Relaxed structures: Tl2VCS

Films of Tl2VCS with (11-20) faces were cut to different thicknesses. Each has the bulk's composition, and bare surfaces. Indices refer to the conventional cell of the ordered crystal (P-6m2). The in-plane lattice was held at the bulk's, and all atoms relaxed.

The (11-20) surface of Tl2VCS (P-6m2), 3.5 Å film, spin-polarized, relaxed in PBEsol:
10
Lattice="9.3154 0 0 0 6.0025 0 0 0 14.7328" pbc="T T F"
S 0 3.048 6.329
Tl 1.97 1.354 6.404
Tl 7.345 1.354 6.404
V 4.658 0.746 6.456
C 4.658 2.501 6.875
C 4.658 5.503 7.857
V 4.658 3.748 8.277
Tl 1.97 4.355 8.329
Tl 7.345 4.355 8.329
S 0 0.047 8.404

The (11-20) surface of Tl2VCS (P-6m2), 6.9 Å film, spin-polarized, relaxed in PBEsol:
20
Lattice="9.3154 0 0 0 6.0025 0 0 0 18.1983" pbc="T T F"
S 0 3.067 5.825
Tl 1.939 1.362 6.214
Tl 7.376 1.362 6.214
V 4.658 0.924 6.631
C 4.658 2.322 7.732
C 4.658 5.55 7.758
S 0 0.242 7.913
Tl 1.832 4.121 8.078
Tl 7.483 4.121 8.078
V 4.658 3.94 8.906
V 4.658 0.939 9.292
Tl 1.832 1.12 10.12
Tl 7.483 1.12 10.12
S 0 3.243 10.285
C 4.658 2.549 10.44
C 4.658 5.323 10.466
V 4.658 3.925 11.567
Tl 1.939 4.363 11.984
Tl 7.376 4.363 11.984
S 0 0.066 12.373
